Relaxed crystal structures

Co2Ni4B3 (I4/mcm), relaxed in r2SCAN:
{"group": "I4/mcm", "cell": {"a": 4.943, "c": 12.62}, "sites": [["Co", "8h", 0.1652, 0.6652, 0], ["Ni", "16l", 0.1692, 0.6692, 0.3338], ["B", "4a", 0, 0, 0.25], ["B", "8f", 0, 0, 0.0819]]}

Co2Ni4B3 (I4/mcm), no spin, relaxed in r2SCAN:
{"group": "I4/mcm", "cell": {"a": 4.918, "c": 12.601}, "sites": [["Co", "8h", 0.1639, 0.6639, 0], ["Ni", "16l", 0.17, 0.67, 0.3339], ["B", "4a", 0, 0, 0.25], ["B", "8f", 0, 0, 0.0765]]}

Mo4NiB3 (I4/mcm), relaxed in r2SCAN:
{"group": "I4/mcm", "cell": {"a": 5.503, "c": 11.62}, "sites": [["Mo", "16l", 0.1753, 0.6753, 0.1482], ["Ni", "4c", 0, 0, 0], ["B", "4a", 0, 0, 0.25], ["B", "8h", 0.3828, 0.8828, 0]]}

Mo4CoB3 (I4/mcm), relaxed in r2SCAN:
{"group": "I4/mcm", "cell": {"a": 5.468, "c": 11.709}, "sites": [["Mo", "16l", 0.1746, 0.6746, 0.148], ["Co", "4c", 0, 0, 0], ["B", "4a", 0, 0, 0.25], ["B", "8h", 0.3788, 0.8788, 0]]}

Mo4CuB3 (I4/mcm), no spin, relaxed in r2SCAN:
{"group": "I4/mcm", "cell": {"a": 5.622, "c": 11.283}, "sites": [["Mo", "16l", 0.1732, 0.6732, 0.1475], ["Cu", "4c", 0, 0, 0], ["B", "4a", 0, 0, 0.25], ["B", "8h", 0.3863, 0.8863, 0]]}

Mo4NiSiB2 (I4/mcm), relaxed in PBE:
{"group": "I4/mcm", "cell": {"a": 5.884, "c": 11.161}, "sites": [["Mo", "16l", 0.1691, 0.6691, 0.1364], ["Ni", "4c", 0, 0, 0], ["Si", "4a", 0, 0, 0.25], ["B", "8h", 0.3809, 0.8809, 0]]}

Mo4NiSiB2 (I4/mcm), relaxed in r2SCAN:
{"group": "I4/mcm", "cell": {"a": 5.861, "c": 11.099}, "sites": [["Mo", "16l", 0.1693, 0.6693, 0.1364], ["Ni", "4c", 0, 0, 0], ["Si", "4a", 0, 0, 0.25], ["B", "8h", 0.3805, 0.8805, 0]]}

Mo4CoSiB2 (I4/mcm), relaxed in r2SCAN:
{"group": "I4/mcm", "cell": {"a": 5.875, "c": 11.064}, "sites": [["Mo", "16l", 0.1682, 0.6682, 0.1373], ["Co", "4c", 0, 0, 0], ["Si", "4a", 0, 0, 0.25], ["B", "8h", 0.3801, 0.8801, 0]]}

Mo4BeB3 (I4/mcm), relaxed in PBE:
{"group": "I4/mcm", "cell": {"a": 5.633, "c": 10.995}, "sites": [["Mo", "16l", 0.1737, 0.6737, 0.1438], ["Be", "4c", 0, 0, 0], ["B", "4a", 0, 0, 0.25], ["B", "8h", 0.3823, 0.8823, 0]]}

Mo4AlB3 (I4/mcm), relaxed in PBE:
{"group": "I4/mcm", "cell": {"a": 5.778, "c": 10.993}, "sites": [["Mo", "16l", 0.1699, 0.6699, 0.1465], ["Al", "4c", 0, 0, 0], ["B", "4a", 0, 0, 0.25], ["B", "8h", 0.3841, 0.8841, 0]]}

Mo5B3 (I4/mcm), no spin, relaxed in r2SCAN:
{"group": "I4/mcm", "cell": {"a": 5.882, "c": 10.864}, "sites": [["Mo", "16l", 0.1685, 0.6685, 0.1454], ["Mo", "4c", 0, 0, 0], ["B", "4a", 0, 0, 0.25], ["B", "8h", 0.383, 0.883, 0]]}
